Relaxed structures from a DFT study of the 180° domain wall on (11-20) in wurtzite Zn0.500Mg0.500O

They can include metastable forms and reference structures, such as a clean host or a free molecule. Learned potentials proposed many of the starting structures, and made any amorphous part.

The alloy with the wall at one place (60 Mg, 120 O and 60 Zn atoms), relaxed in r2SCAN+rVV10:
240
Lattice="10.2652 0 0.0019 0 11.2477 0.0003 0.0024 2.8122 24.4891" pbc="T T T"
O 2.693 8.717 0.846
O 0.13 10.601 0.849
O 2.723 3.102 0.867
Mg 4.729 3.116 0.873
O 7.876 3.079 0.867
Mg 9.88 3.101 0.851
Zn 7.345 4.947 0.865
O 0.14 4.965 0.854
Zn 2.176 4.967 0.869
O 5.303 4.966 0.852
O 7.896 8.718 0.867
Mg 9.895 8.722 0.865
Zn 4.742 8.755 0.868
Zn 2.168 10.582 0.877
O 5.328 10.595 0.866
Mg 7.336 10.566 0.857
Zn 9.837 0.288 2.483
Zn 2.13 2.13 2.466
O 5.325 2.144 2.46
O 0.156 2.16 2.468
Mg 7.291 2.156 2.487
O 2.74 5.912 2.481
Zn 4.72 5.903 2.458
O 7.872 5.914 2.481
Zn 9.861 5.912 2.478
O 0.198 7.792 2.483
Mg 2.167 7.781 2.466
O 5.308 7.786 2.473
Mg 7.282 7.78 2.455
O 2.77 11.525 2.472
Mg 4.735 11.523 2.474
O 7.852 11.53 2.475
O 2.726 3.089 4.087
Zn 4.71 3.076 4.08
O 7.894 3.093 4.096
Mg 9.862 3.091 4.095
O 0.179 4.966 4.118
Mg 2.151 4.96 4.091
O 5.316 4.958 4.089
Mg 7.29 4.953 4.085
O 2.719 8.708 4.102
Zn 4.704 8.721 4.11
O 7.894 8.696 4.087
Mg 9.865 8.711 4.113
O 0.172 10.589 4.099
Zn 2.152 10.598 4.096
O 5.313 10.588 4.096
Zn 7.298 10.567 4.11
Zn 2.15 2.146 5.712
O 0.166 2.169 5.722
O 5.328 2.167 5.72
Mg 7.3 2.167 5.715
O 2.751 5.908 5.7
Mg 4.723 5.878 5.709
O 7.874 5.901 5.707
Mg 9.851 5.929 5.731
O 0.195 7.789 5.731
Mg 2.163 7.78 5.742
O 5.277 7.763 5.73
Zn 7.263 7.783 5.713
O 2.746 11.528 5.722
Zn 4.728 11.539 5.712
O 7.877 11.538 5.719
Zn 9.86 11.536 5.731
O 2.721 3.094 7.35
O 7.913 3.083 7.336
Zn 7.291 4.949 7.34
O 0.172 4.975 7.341
Zn 2.155 4.994 7.343
O 5.305 4.971 7.342
O 2.748 8.738 7.344
Mg 4.722 8.725 7.347
O 7.882 8.713 7.342
Mg 9.851 8.731 7.337
O 5.292 10.594 7.343
Zn 7.275 10.583 7.326
Zn 4.711 3.092 7.354
Mg 9.884 3.096 7.358
O 0.196 10.592 7.35
Mg 2.162 10.614 7.354
O 5.336 7.778 8.946
Zn 2.142 2.134 8.982
O 0.157 2.159 8.985
O 5.329 2.168 8.979
Mg 7.295 2.182 8.956
O 2.772 5.909 8.97
Mg 4.744 5.914 8.968
O 7.855 5.907 8.974
Zn 9.842 5.901 8.976
O 0.154 7.787 8.963
Zn 2.148 7.779 8.961
Mg 7.299 7.788 8.967
O 2.771 11.527 8.971
O 7.847 11.538 8.96
Zn 9.83 11.526 8.964
Mg 4.741 11.552 8.954
O 2.743 3.098 10.598
Mg 4.717 3.086 10.606
O 7.893 3.086 10.589
Mg 9.856 3.1 10.61
O 0.199 4.955 10.582
Mg 2.16 4.973 10.584
O 5.292 4.957 10.587
Zn 7.281 4.951 10.611
O 2.734 8.727 10.586
Zn 4.717 8.709 10.566
O 7.872 8.704 10.6
Zn 9.846 8.726 10.606
O 0.199 10.596 10.588
Mg 2.169 10.6 10.591
O 5.285 10.597 10.581
Zn 7.272 10.572 10.586
O 0.125 2.14 12.217
Zn 2.175 2.112 12.198
O 5.33 2.155 12.197
Mg 7.327 2.152 12.201
O 2.701 5.907 12.196
Zn 4.74 5.911 12.2
O 7.869 5.909 12.213
Zn 9.897 5.922 12.179
O 0.191 7.787 12.213
Mg 2.196 7.768 12.194
O 5.28 7.778 12.204
Mg 7.294 7.763 12.211
O 2.775 11.522 12.198
Mg 4.778 11.549 12.215
O 7.81 11.524 12.207
Zn 9.855 11.517 12.194
Zn 0.227 3.095 13.934
O 2.27 3.085 13.904
Mg 5.346 3.106 13.908
O 7.351 3.099 13.919
Zn 7.946 4.937 13.93
Mg 2.775 4.961 13.9
O 4.768 4.953 13.922
O 9.992 4.973 13.912
Zn 0.247 8.745 13.938
O 2.304 8.725 13.908
Mg 5.321 8.725 13.929
O 7.323 8.71 13.92
Zn 2.819 10.603 13.943
O 4.861 10.604 13.923
Mg 7.889 10.559 13.905
O 9.896 10.579 13.923
Zn 2.82 2.155 15.538
O 4.798 2.165 15.535
Zn 7.951 2.162 15.52
O 9.932 2.158 15.543
Mg 0.258 5.938 15.522
O 2.223 5.913 15.519
Mg 5.379 5.885 15.51
O 7.354 5.913 15.519
Zn 2.848 7.782 15.547
Mg 7.942 7.783 15.511
O 9.912 7.791 15.533
Mg 0.232 11.532 15.513
O 2.201 11.531 15.534
O 7.39 11.526 15.533
Zn 5.404 11.551 15.548
O 4.829 7.765 15.55
Zn 2.828 4.956 17.137
O 4.81 4.969 17.148
O 9.935 4.993 17.135
Mg 0.255 8.744 17.135
O 7.365 8.724 17.143
O 9.911 10.601 17.143
Mg 0.228 3.123 17.151
O 2.199 3.092 17.154
Zn 5.403 3.093 17.165
O 7.388 3.1 17.165
Zn 7.956 4.994 17.155
O 2.227 8.724 17.161
Mg 5.388 8.71 17.175
Zn 2.839 10.605 17.158
O 4.823 10.592 17.17
Mg 7.944 10.598 17.167
O 4.781 2.163 18.781
Zn 7.97 2.158 18.8
O 9.955 2.155 18.768
Zn 0.277 5.9 18.767
O 2.264 5.894 18.782
Mg 5.375 5.904 18.775
O 7.347 5.914 18.782
Mg 2.815 7.772 18.772
O 4.784 7.777 18.783
Zn 7.974 7.784 18.768
O 9.963 7.79 18.765
Mg 0.241 11.52 18.761
O 2.211 11.536 18.774
Zn 5.401 11.545 18.804
O 7.386 11.53 18.794
Mg 2.813 13.398 18.759
Zn 0.264 3.1 20.394
O 2.245 3.09 20.385
Zn 5.385 3.11 20.403
O 7.368 3.113 20.399
Mg 2.834 4.951 20.405
O 4.803 4.993 20.416
Mg 7.969 4.975 20.382
O 9.936 4.978 20.398
Zn 0.269 8.711 20.413
O 2.261 8.718 20.396
Mg 5.379 8.726 20.392
O 7.353 8.72 20.395
Mg 2.812 10.6 20.385
O 4.781 10.593 20.409
Zn 7.986 10.585 20.419
O 9.967 10.601 20.407
Mg 0.268 5.911 22.013
O 2.234 5.906 22.009
O 7.361 5.901 22.004
Zn 2.831 7.785 22.047
O 4.815 7.787 22.024
Zn 7.965 7.773 22.018
O 9.943 7.771 22.03
Mg 0.262 11.542 22.038
O 2.231 11.518 22.019
Mg 5.402 11.547 22
O 7.368 11.533 22.033
Zn 2.823 13.39 22.01
O 4.805 13.404 22.026
Zn 7.956 13.416 22.022
O 9.937 13.408 22.023
Mg 5.389 5.914 22.056
Zn 0.228 3.132 23.622
O 2.278 3.095 23.641
Mg 5.343 3.114 23.636
O 7.352 3.1 23.634
Zn 2.797 4.968 23.623
Zn 7.926 4.952 23.616
O 9.964 4.986 23.624
Mg 0.218 8.738 23.637
O 2.22 8.74 23.637
Zn 5.373 8.744 23.634
O 7.422 8.725 23.641
Mg 2.822 10.585 23.628
O 4.822 10.61 23.624
Mg 7.947 10.59 23.642
O 9.951 10.598 23.636
O 4.826 4.976 23.658

The alloy with the wall at one place (60 Mg, 120 O and 60 Zn atoms), relaxed in r2SCAN+rVV10:
240
Lattice="10.2652 0 0.0043 0 11.2477 -0.0001 0.0081 2.8115 24.4889" pbc="T T T"
O 2.778 3.104 0.848
Mg 4.776 3.092 0.848
Mg 2.175 4.946 0.844
O 5.25 4.975 0.844
O 0.128 10.592 0.849
O 7.8 3.084 0.854
Zn 9.852 3.107 0.87
O 0.179 4.951 0.86
Zn 7.292 4.955 0.86
O 2.75 8.717 0.851
Mg 4.756 8.736 0.875
O 7.806 8.715 0.852
Zn 9.853 8.733 0.87
Zn 2.171 10.561 0.868
O 5.315 10.588 0.862
Mg 7.321 10.594 0.858
Zn 2.151 2.175 2.437
O 2.717 0.285 2.473
Mg 9.871 0.303 2.468
O 5.308 2.149 2.474
Zn 7.286 2.137 2.496
O 0.169 2.172 2.476
O 2.737 5.915 2.451
Mg 4.71 5.921 2.456
O 7.884 5.91 2.459
Mg 9.85 5.901 2.455
O 0.14 7.779 2.475
Zn 2.127 7.793 2.46
O 5.315 7.779 2.479
Mg 7.279 7.772 2.473
Zn 4.708 11.527 2.467
O 7.906 11.523 2.473
O 2.719 3.104 4.087
Zn 4.705 3.102 4.077
O 7.905 3.09 4.104
Mg 9.875 3.114 4.116
O 0.166 4.988 4.083
Zn 2.15 4.999 4.096
O 5.298 4.974 4.071
Zn 7.275 4.951 4.072
O 2.732 8.711 4.1
Mg 4.708 8.726 4.082
O 7.872 8.736 4.08
Mg 9.844 8.724 4.11
O 0.136 10.601 4.096
Zn 2.122 10.582 4.098
O 5.321 10.587 4.09
Mg 7.287 10.615 4.101
O 0.211 2.152 5.707
Mg 2.18 2.154 5.713
O 5.285 2.163 5.713
Zn 7.269 2.153 5.72
O 2.766 5.904 5.727
Mg 4.737 5.885 5.707
O 7.845 5.907 5.709
Zn 9.833 5.92 5.715
O 0.188 7.79 5.715
Mg 2.157 7.765 5.727
O 5.271 7.775 5.704
Zn 7.26 7.792 5.692
O 2.716 11.522 5.722
Zn 4.701 11.525 5.696
O 7.898 11.539 5.714
Mg 9.867 11.538 5.742
O 2.739 3.097 7.332
O 7.882 3.104 7.328
Zn 9.865 3.094 7.323
O 0.177 4.979 7.335
Mg 2.147 4.959 7.327
Mg 7.283 4.965 7.335
O 2.777 8.712 7.33
Mg 4.75 8.717 7.339
O 7.849 8.724 7.334
Zn 9.842 8.725 7.347
O 0.194 10.6 7.35
Mg 2.163 10.57 7.346
O 5.287 10.599 7.337
Zn 7.27 10.62 7.329
Zn 4.721 3.115 7.354
O 5.316 4.992 7.351
Zn 7.295 2.154 8.943
O 2.751 5.898 8.945
O 7.89 5.906 8.943
Mg 4.72 11.558 8.948
O 0.173 2.156 8.964
Zn 2.157 2.155 8.961
O 5.316 2.161 8.961
Mg 4.721 5.915 8.986
Mg 9.857 5.908 8.964
O 0.173 7.773 8.961
Zn 2.155 7.777 8.95
O 5.31 7.782 8.967
Zn 7.291 7.78 8.99
O 2.755 11.524 8.957
O 7.882 11.524 8.97
Mg 9.851 11.531 8.972
O 2.781 3.093 10.566
Mg 4.784 3.115 10.574
O 7.815 3.101 10.58
Zn 9.872 3.127 10.569
Zn 2.197 4.942 10.558
O 0.163 4.976 10.572
O 5.278 4.981 10.586
Zn 7.311 4.976 10.554
O 2.687 8.73 10.581
Zn 4.734 8.741 10.567
O 7.914 8.733 10.572
Mg 9.917 8.739 10.583
O 0.178 10.605 10.573
Mg 2.182 10.606 10.576
O 5.291 10.604 10.56
Mg 7.292 10.567 10.569
Zn 2.812 2.128 12.284
Mg 7.905 2.148 12.293
O 4.864 2.16 12.285
O 9.902 2.159 12.289
Mg 0.252 5.904 12.294
O 2.255 5.896 12.29
Mg 5.364 5.938 12.281
O 7.371 5.909 12.294
Zn 2.766 7.772 12.3
O 4.803 7.788 12.278
Zn 7.943 7.762 12.286
O 9.984 7.768 12.285
O 2.223 11.539 12.296
Zn 5.382 11.542 12.302
O 7.423 11.519 12.27
Mg 0.22 11.556 12.285
Zn 0.26 3.111 13.878
O 2.251 3.091 13.892
Mg 5.373 3.08 13.927
O 7.334 3.095 13.901
Mg 7.949 4.949 13.894
Zn 2.855 4.965 13.913
O 4.832 4.962 13.891
O 9.913 4.972 13.897
Zn 0.257 8.724 13.902
O 2.248 8.736 13.915
Zn 5.399 8.716 13.884
O 7.378 8.713 13.9
Mg 2.83 10.609 13.892
O 4.802 10.597 13.908
Mg 7.954 10.577 13.883
O 9.923 10.605 13.905
Zn 2.807 2.132 15.531
O 4.791 2.141 15.536
Zn 7.952 2.162 15.52
O 9.936 2.163 15.516
Mg 0.254 5.881 15.517
O 2.221 5.905 15.518
Zn 5.423 5.915 15.51
O 7.405 5.904 15.517
Mg 2.835 7.761 15.513
O 4.807 7.784 15.525
Mg 7.972 7.776 15.514
O 9.943 7.765 15.539
Mg 0.245 11.537 15.524
O 2.215 11.51 15.524
O 7.394 11.516 15.518
Zn 5.409 11.519 15.554
Zn 0.243 3.127 17.129
O 2.229 3.105 17.138
Zn 2.846 4.972 17.132
O 4.829 4.971 17.142
Mg 7.936 4.964 17.146
Mg 0.26 8.716 17.149
O 2.237 8.717 17.122
Mg 5.412 8.717 17.14
O 7.384 8.715 17.136
Mg 2.822 10.591 17.15
Zn 5.385 3.073 17.162
O 7.367 3.09 17.153
O 9.906 4.99 17.156
O 4.791 10.576 17.159
Zn 7.993 10.597 17.16
O 9.977 10.597 17.162
Zn 2.835 7.781 18.747
Mg 5.397 11.549 18.746
Mg 2.806 2.176 18.757
O 9.962 2.159 18.772
Mg 0.257 5.891 18.78
O 2.229 5.902 18.765
Zn 5.402 5.923 18.776
O 7.391 5.901 18.773
O 4.818 7.795 18.765
Zn 7.969 7.787 18.787
O 9.953 7.772 18.773
Mg 0.267 11.531 18.788
O 2.236 11.547 18.76
O 7.37 11.526 18.778
O 4.772 13.4 18.777
Zn 7.977 13.401 18.776
Zn 0.269 3.127 20.386
O 2.255 3.101 20.391
Mg 5.386 3.082 20.382
O 7.355 3.096 20.39
Zn 2.857 4.977 20.388
O 4.839 4.969 20.404
Mg 7.953 4.965 20.398
O 9.92 4.984 20.411
Zn 0.273 8.728 20.387
O 2.262 8.719 20.391
Mg 5.379 8.713 20.405
O 7.349 8.723 20.401
Zn 2.844 10.608 20.38
O 4.834 10.597 20.37
Mg 7.952 10.588 20.4
O 9.916 10.592 20.393
Mg 0.271 5.881 22.034
O 2.238 5.904 22.025
Mg 5.397 5.928 22.027
O 7.365 5.898 22.015
Mg 2.811 7.78 22.028
O 4.772 7.775 22.005
Zn 7.972 7.766 22.014
O 9.963 7.759 22.016
Zn 0.268 11.513 22.013
O 2.242 11.529 22.018
Zn 5.389 11.547 22.013
O 7.374 11.523 22.018
Mg 2.804 13.399 22.011
O 4.77 13.413 22.006
Zn 7.961 13.4 22.02
O 9.956 13.402 22.015
Zn 0.234 3.118 23.627
O 2.278 3.088 23.64
Mg 5.357 3.082 23.626
O 7.361 3.091 23.625
Zn 2.835 4.946 23.627
Mg 7.911 4.947 23.629
O 4.882 4.959 23.63
O 9.908 4.962 23.636
Zn 0.23 8.724 23.623
O 2.262 8.719 23.633
Zn 5.354 8.73 23.604
O 7.391 8.717 23.625
Mg 2.801 10.57 23.621
O 4.814 10.602 23.636
Mg 7.927 10.582 23.634
O 9.934 10.584 23.638

The alloy with the wall at one place (60 Mg, 120 O and 60 Zn atoms), relaxed in r2SCAN+rVV10:
240
Lattice="10.2652 0 0 0 11.2477 0 0.0182 2.8113 24.4889" pbc="T T T"
O 2.777 3.104 0.848
Mg 4.775 3.092 0.848
Mg 2.174 4.946 0.845
O 5.248 4.974 0.845
O 0.127 10.592 0.849
O 7.798 3.084 0.855
Zn 9.851 3.106 0.866
O 0.178 4.95 0.86
Zn 7.29 4.955 0.861
O 2.749 8.716 0.852
Mg 4.754 8.735 0.876
O 7.805 8.715 0.852
Zn 9.852 8.732 0.866
Zn 2.17 10.56 0.869
O 5.313 10.587 0.862
Mg 7.32 10.593 0.858
Zn 2.15 2.175 2.437
O 2.716 0.284 2.474
Mg 9.871 0.303 2.464
O 5.307 2.148 2.473
Zn 7.286 2.137 2.498
O 0.168 2.172 2.477
O 2.735 5.915 2.453
Mg 4.709 5.92 2.457
O 7.883 5.91 2.46
Mg 9.85 5.9 2.451
O 0.14 7.779 2.475
Zn 2.126 7.792 2.462
O 5.314 7.777 2.48
Mg 7.278 7.772 2.473
Zn 4.707 11.526 2.466
O 7.906 11.523 2.472
O 2.72 3.104 4.085
Zn 4.706 3.101 4.076
O 7.905 3.091 4.106
Mg 9.875 3.114 4.112
O 0.166 4.988 4.084
Zn 2.15 4.999 4.1
O 5.299 4.973 4.072
Zn 7.276 4.952 4.074
O 2.732 8.71 4.103
Mg 4.708 8.725 4.083
O 7.872 8.735 4.079
Mg 9.845 8.723 4.106
O 0.138 10.6 4.095
Zn 2.123 10.582 4.101
O 5.321 10.586 4.088
Mg 7.288 10.615 4.099
O 0.212 2.152 5.706
Mg 2.179 2.153 5.709
O 5.288 2.162 5.711
Zn 7.272 2.152 5.722
O 2.767 5.902 5.732
Mg 4.737 5.884 5.708
O 7.846 5.906 5.712
Zn 9.835 5.92 5.712
O 0.19 7.79 5.715
Mg 2.158 7.763 5.729
O 5.27 7.774 5.706
Zn 7.258 7.79 5.688
O 2.717 11.52 5.727
Zn 4.701 11.525 5.692
O 7.902 11.539 5.711
Mg 9.872 11.538 5.737
O 2.743 3.1 7.325
O 7.888 3.105 7.331
Zn 9.874 3.093 7.328
O 0.182 4.976 7.335
Mg 2.148 4.959 7.338
Mg 7.284 4.961 7.338
O 2.777 8.713 7.334
Mg 4.75 8.714 7.347
O 7.856 8.728 7.326
Zn 9.849 8.727 7.346
O 5.293 10.592 7.328
Zn 7.271 10.619 7.325
Zn 4.723 3.118 7.352
O 5.319 4.991 7.351
O 0.2 10.601 7.351
Mg 2.166 10.569 7.357
Zn 2.206 2.128 8.929
Zn 7.326 2.163 8.94
O 2.728 5.908 8.945
O 7.879 5.894 8.938
Mg 9.877 5.917 8.946
Zn 2.185 7.776 8.946
Zn 7.332 7.753 8.946
Mg 9.863 11.546 8.948
Mg 4.77 11.566 8.929
O 0.171 2.151 8.954
O 5.29 2.169 8.951
Mg 4.737 5.923 8.973
O 0.143 7.778 8.958
O 5.3 7.776 8.958
O 2.764 11.517 8.954
O 7.852 11.54 8.953
O 4.842 10.603 10.649
Zn 0.235 3.119 10.671
O 2.285 3.089 10.654
Mg 5.34 3.118 10.654
O 7.345 3.103 10.676
Zn 2.792 4.965 10.682
O 4.821 4.977 10.67
Zn 7.925 4.953 10.671
O 9.966 4.978 10.661
Mg 0.208 8.742 10.662
O 2.212 8.747 10.664
Zn 5.373 8.732 10.672
O 7.418 8.712 10.66
Mg 2.834 10.584 10.676
Mg 7.911 10.581 10.664
O 9.918 10.6 10.659
Zn 2.839 2.127 12.27
O 4.822 2.158 12.279
Mg 7.947 2.167 12.277
O 9.915 2.156 12.271
Mg 0.26 5.895 12.284
O 2.23 5.91 12.293
Mg 5.381 5.924 12.265
O 7.352 5.895 12.287
Zn 2.806 7.798 12.266
O 4.79 7.786 12.274
Zn 7.968 7.761 12.28
O 9.948 7.767 12.276
Mg 0.252 11.538 12.26
O 2.219 11.516 12.273
Zn 5.42 11.533 12.281
O 7.399 11.535 12.28
Zn 0.264 3.111 13.886
O 2.253 3.089 13.893
Mg 5.368 3.072 13.926
O 7.336 3.088 13.896
Mg 7.944 4.946 13.902
Zn 2.856 4.966 13.916
O 4.834 4.961 13.89
O 9.911 4.971 13.895
Zn 0.259 8.724 13.904
O 2.248 8.733 13.909
Zn 5.399 8.718 13.894
O 7.377 8.715 13.904
Mg 2.827 10.611 13.9
O 4.802 10.599 13.906
Mg 7.953 10.581 13.894
O 9.927 10.61 13.895
Zn 2.807 2.136 15.533
O 4.791 2.139 15.538
Zn 7.947 2.163 15.52
O 9.932 2.163 15.513
Mg 0.252 5.88 15.517
O 2.22 5.904 15.519
Zn 5.42 5.912 15.509
O 7.403 5.904 15.52
Mg 2.831 7.761 15.508
O 4.804 7.781 15.527
Mg 7.969 7.776 15.515
O 9.942 7.765 15.532
Mg 0.242 11.538 15.523
O 2.212 11.513 15.526
O 7.392 11.516 15.525
Zn 5.405 11.516 15.553
Zn 0.241 3.128 17.131
O 2.226 3.105 17.14
Zn 2.844 4.972 17.133
O 4.827 4.971 17.143
Mg 7.933 4.964 17.148
Mg 0.258 8.716 17.149
O 2.234 8.716 17.12
Mg 5.409 8.716 17.141
O 7.382 8.714 17.138
Zn 5.384 3.073 17.164
O 7.365 3.09 17.154
O 9.904 4.991 17.152
Mg 2.819 10.591 17.151
O 4.788 10.574 17.16
Zn 7.991 10.595 17.165
O 9.976 10.597 17.157
Zn 2.832 7.781 18.746
Mg 5.394 11.548 18.747
Mg 2.804 2.175 18.759
O 9.959 2.159 18.768
Mg 0.255 5.892 18.781
O 2.227 5.902 18.766
Zn 5.4 5.922 18.777
O 7.388 5.901 18.775
O 4.815 7.794 18.766
Zn 7.966 7.787 18.789
O 9.951 7.772 18.769
Mg 0.264 11.531 18.788
O 2.233 11.546 18.761
O 7.367 11.526 18.78
O 4.77 13.399 18.778
Zn 7.974 13.401 18.777
Zn 0.267 3.127 20.387
O 2.252 3.101 20.392
Mg 5.384 3.081 20.383
O 7.353 3.095 20.391
Zn 2.854 4.977 20.389
O 4.836 4.968 20.405
Mg 7.951 4.965 20.4
O 9.918 4.984 20.407
Zn 0.27 8.728 20.387
O 2.259 8.719 20.391
Mg 5.376 8.713 20.406
O 7.347 8.723 20.403
Zn 2.841 10.607 20.381
O 4.831 10.596 20.372
Mg 7.95 10.587 20.402
O 9.914 10.592 20.389
Mg 0.269 5.881 22.035
O 2.236 5.904 22.026
Mg 5.394 5.928 22.027
O 7.363 5.898 22.016
Mg 2.808 7.779 22.028
O 4.769 7.774 22.006
Zn 7.969 7.765 22.015
O 9.961 7.759 22.011
Zn 0.266 11.512 22.013
O 2.24 11.528 22.019
Zn 5.387 11.546 22.014
O 7.372 11.523 22.019
Mg 2.802 13.399 22.012
O 4.767 13.412 22.007
Zn 7.958 13.399 22.02
O 9.953 13.402 22.012
Zn 0.232 3.118 23.627
O 2.276 3.088 23.641
Mg 5.355 3.082 23.626
O 7.359 3.091 23.625
Zn 2.832 4.946 23.627
Mg 7.909 4.947 23.63
O 4.88 4.958 23.63
O 9.905 4.961 23.631
Zn 0.227 8.723 23.624
O 2.26 8.719 23.633
Zn 5.352 8.729 23.604
O 7.389 8.717 23.626
Mg 2.799 10.57 23.623
O 4.811 10.601 23.636
Mg 7.925 10.581 23.635
O 9.932 10.583 23.634

The alloy with the wall at one place (60 Mg, 120 O and 60 Zn atoms), relaxed in r2SCAN+rVV10:
240
Lattice="10.2652 0 0 0 11.2477 0 0.0182 2.8113 24.4889" pbc="T T T"
Mg 2.182 4.945 0.849
O 2.785 3.103 0.854
Mg 4.783 3.091 0.854
O 7.806 3.084 0.861
Zn 9.859 3.106 0.872
O 0.186 4.95 0.866
O 5.256 4.974 0.85
Zn 7.298 4.955 0.866
O 2.757 8.716 0.857
Mg 4.763 8.735 0.881
O 7.812 8.714 0.858
Zn 9.859 8.732 0.873
O 0.135 10.591 0.856
Zn 2.178 10.56 0.874
O 5.321 10.587 0.869
Mg 7.327 10.593 0.865
Zn 2.158 2.175 2.443
O 2.724 0.284 2.479
Mg 9.878 0.302 2.47
O 5.315 2.148 2.48
Zn 7.293 2.136 2.503
O 0.176 2.171 2.482
O 2.744 5.915 2.457
Mg 4.717 5.921 2.462
O 7.891 5.909 2.465
Mg 9.858 5.9 2.456
O 0.147 7.779 2.482
Zn 2.134 7.792 2.466
O 5.322 7.777 2.485
Mg 7.286 7.772 2.48
Zn 4.715 11.526 2.473
O 7.913 11.522 2.48
O 2.727 3.103 4.092
Zn 4.713 3.101 4.083
O 7.912 3.09 4.112
Mg 9.883 3.113 4.116
O 0.173 4.987 4.088
Zn 2.158 4.998 4.102
O 5.306 4.973 4.076
Zn 7.283 4.95 4.078
O 2.739 8.71 4.106
Mg 4.715 8.725 4.088
O 7.879 8.735 4.087
Mg 9.851 8.723 4.112
O 0.144 10.6 4.101
Zn 2.129 10.582 4.103
O 5.329 10.586 4.095
Mg 7.295 10.614 4.108
O 0.219 2.151 5.711
Mg 2.188 2.154 5.717
O 5.293 2.162 5.719
Zn 7.277 2.152 5.727
O 2.774 5.903 5.733
Mg 4.745 5.884 5.712
O 7.853 5.906 5.715
Zn 9.841 5.919 5.715
O 0.196 7.789 5.722
Mg 2.165 7.764 5.732
O 5.279 7.775 5.711
Zn 7.267 7.792 5.699
O 2.724 11.522 5.726
Zn 4.709 11.524 5.7
O 7.905 11.538 5.722
Mg 9.875 11.537 5.742
O 2.75 3.097 7.336
O 7.889 3.103 7.336
Zn 9.873 3.092 7.324
O 0.187 4.978 7.339
Mg 2.158 4.96 7.336
Mg 7.292 4.966 7.342
O 2.783 8.713 7.335
Mg 4.757 8.716 7.347
O 7.859 8.726 7.34
Zn 9.851 8.724 7.349
O 5.294 10.599 7.342
Zn 7.277 10.621 7.341
Zn 4.732 3.112 7.361
O 5.325 4.989 7.354
O 0.202 10.599 7.353
Mg 2.171 10.571 7.351
O 0.181 2.156 8.965
Zn 2.164 2.156 8.96
O 5.322 2.167 8.975
Zn 7.304 2.158 8.954
O 2.76 5.897 8.954
Mg 4.734 5.911 8.986
O 7.894 5.906 8.951
Mg 9.863 5.91 8.956
O 0.18 7.779 8.972
Zn 2.165 7.776 8.952
O 5.315 7.782 8.972
Zn 7.294 7.782 8.99
O 2.761 11.524 8.962
O 7.884 11.523 8.983
Mg 9.857 11.529 8.967
Mg 4.73 11.557 8.95
O 2.784 3.102 10.579
Mg 4.754 3.105 10.597
O 7.871 3.103 10.594
Zn 9.857 3.124 10.578
O 0.184 4.991 10.585
Zn 2.157 4.971 10.591
O 5.307 4.977 10.601
Zn 7.285 4.988 10.585
O 2.735 8.732 10.586
Zn 4.722 8.732 10.596
O 7.921 8.737 10.589
Mg 9.892 8.73 10.599
O 0.2 10.601 10.583
Mg 2.166 10.607 10.587
O 5.313 10.612 10.576
Mg 7.283 10.588 10.609
Mg 7.34 2.129 12.209
O 0.143 2.174 12.208
Zn 2.18 2.159 12.171
O 5.333 2.158 12.196
O 2.755 5.904 12.214
Mg 4.76 5.932 12.208
O 7.879 5.905 12.21
Mg 9.893 5.912 12.213
O 0.168 7.771 12.207
Zn 2.201 7.77 12.207
O 5.303 7.787 12.198
Zn 7.342 7.772 12.186
O 2.696 11.536 12.211
O 7.91 11.53 12.191
Mg 9.911 11.542 12.197
Zn 4.745 11.568 12.188
Zn 0.236 3.131 13.928
O 2.287 3.089 13.907
Mg 5.349 3.075 13.933
O 7.347 3.083 13.921
Zn 2.828 4.949 13.947
Mg 7.908 4.932 13.92
O 4.869 4.957 13.901
O 9.911 4.965 13.923
Zn 0.233 8.731 13.929
O 2.275 8.728 13.921
Zn 5.364 8.737 13.914
O 7.394 8.722 13.912
Mg 2.808 10.593 13.919
O 4.814 10.605 13.915
Mg 7.939 10.576 13.897
O 9.951 10.598 13.919
Zn 2.814 2.128 15.538
O 4.795 2.136 15.545
Zn 7.951 2.16 15.529
O 9.937 2.159 15.529
Mg 0.256 5.885 15.52
O 2.222 5.904 15.527
Zn 5.425 5.913 15.512
O 7.404 5.909 15.529
Mg 2.838 7.759 15.513
O 4.807 7.782 15.533
Mg 7.971 7.778 15.51
O 9.942 7.763 15.541
Mg 0.251 11.538 15.53
O 2.216 11.511 15.537
O 7.395 11.517 15.526
Zn 5.411 11.517 15.555
Zn 0.247 3.131 17.144
O 2.232 3.103 17.145
Zn 2.85 4.968 17.144
O 4.831 4.972 17.149
O 2.238 8.714 17.126
Mg 5.418 8.715 17.147
O 7.389 8.713 17.141
Zn 5.391 3.074 17.168
O 7.372 3.092 17.164
Mg 7.941 4.966 17.154
O 9.912 4.993 17.159
Mg 0.261 8.716 17.156
Mg 2.826 10.587 17.159
O 4.795 10.573 17.165
Zn 7.997 10.594 17.166
O 9.981 10.597 17.165
Mg 2.811 2.174 18.764
O 9.966 2.159 18.778
Mg 0.261 5.893 18.788
O 2.233 5.902 18.773
Zn 5.407 5.921 18.783
O 7.395 5.901 18.782
Zn 2.839 7.781 18.752
O 4.822 7.794 18.771
Zn 7.973 7.787 18.793
O 9.957 7.772 18.776
Mg 0.27 11.531 18.795
O 2.24 11.545 18.768
Mg 5.402 11.548 18.751
O 7.375 11.525 18.784
O 4.777 13.399 18.783
Zn 7.981 13.4 18.784
Zn 0.274 3.127 20.395
O 2.26 3.1 20.398
Mg 5.391 3.08 20.388
O 7.36 3.095 20.399
Zn 2.861 4.977 20.395
O 4.843 4.968 20.411
Mg 7.958 4.965 20.406
O 9.925 4.984 20.414
Zn 0.277 8.728 20.393
O 2.266 8.718 20.397
Mg 5.383 8.713 20.411
O 7.354 8.723 20.408
Zn 2.849 10.607 20.387
O 4.839 10.596 20.376
Mg 7.956 10.587 20.406
O 9.92 10.592 20.396
Mg 0.276 5.881 22.041
O 2.243 5.903 22.032
Mg 5.402 5.927 22.034
O 7.371 5.898 22.022
Mg 2.816 7.779 22.033
O 4.777 7.774 22.011
Zn 7.977 7.765 22.02
O 9.969 7.758 22.018
Zn 0.273 11.512 22.02
O 2.247 11.528 22.025
Zn 5.395 11.546 22.018
O 7.38 11.522 22.024
Mg 2.81 13.399 22.018
O 4.775 13.412 22.013
Zn 7.966 13.399 22.027
O 9.961 13.402 22.019
Zn 0.239 3.118 23.634
O 2.284 3.088 23.646
Mg 5.363 3.081 23.632
O 7.367 3.09 23.632
Zn 2.841 4.945 23.634
Mg 7.916 4.947 23.636
O 4.888 4.958 23.637
O 9.913 4.961 23.638
Zn 0.235 8.723 23.629
O 2.267 8.719 23.639
Zn 5.36 8.729 23.609
O 7.397 8.717 23.632
Mg 2.807 10.569 23.628
O 4.82 10.601 23.642
Mg 7.932 10.581 23.64
O 9.94 10.583 23.641
